Relaxed structures from a DFT study of the bcc Mo(001) / bcc W(001) junction

They can include metastable forms and reference structures, such as a clean host or a free molecule. Learned potentials proposed many of the starting structures, and made any amorphous part.

The stack (Mo14W14), relaxed in r2SCAN under constraints:
28
Lattice="4.4688 0 0 0 4.4688 0 0 0 34" pbc="T T F"
Mo 2.234 0 6.5
Mo 0 2.234 6.5
Mo 0 0 8.072
Mo 2.234 2.234 8.072
Mo 2.234 0 9.645
Mo 0 2.234 9.645
Mo 0 0 11.211
Mo 2.234 2.234 11.211
Mo 2.234 0 12.79
Mo 0 2.234 12.79
Mo 0 0 14.355
Mo 2.234 2.234 14.355
Mo 0 2.234 15.932
Mo 2.235 4.468 15.932
W 2.235 2.234 17.515
W 0 4.468 17.515
W 0 2.233 19.101
W 2.235 4.468 19.101
W 2.235 2.233 20.69
W 0 4.468 20.69
W 0.001 2.233 22.272
W 2.235 4.467 22.272
W 2.235 2.233 23.857
W 0.001 4.467 23.857
W 0.001 2.233 25.445
W 2.235 4.467 25.445
W 2.235 2.233 27.032
W 0.001 4.467 27.032

One of the parted halves (Mo14), relaxed in r2SCAN with the first 6 atoms held:
14
Lattice="4.4688 0 0 0 4.4688 0 0 0 34" pbc="T T F"
Mo 2.234 0 6.5
Mo 0 2.234 6.5
Mo 0 0 8.072
Mo 2.234 2.234 8.072
Mo 2.234 0 9.645
Mo 0 2.234 9.645
Mo 2.235 2.235 11.217
Mo 0.001 4.468 11.217
Mo 2.234 0.004 12.785
Mo 0.001 2.23 12.785
Mo 2.235 2.253 14.374
Mo 0.001 4.449 14.373
Mo 2.23 0.252 15.813
Mo 0.005 1.981 15.813

One of the parted halves (W14), relaxed in r2SCAN with the first 6 atoms held:
14
Lattice="4.4688 0 0 0 4.4688 0 0 0 34" pbc="T T F"
W 2.235 2.233 23.857
W 0.001 4.467 23.857
W 0.001 2.233 25.445
W 2.235 4.467 25.445
W 2.235 2.233 27.032
W 0.001 4.467 27.032
W 2.498 2.231 17.623
W 4.206 4.467 17.622
W 0.034 2.232 19.101
W 2.202 4.467 19.101
W 2.249 2.232 20.701
W 4.455 4.467 20.701
W 0.002 2.233 22.274
W 2.234 4.467 22.274
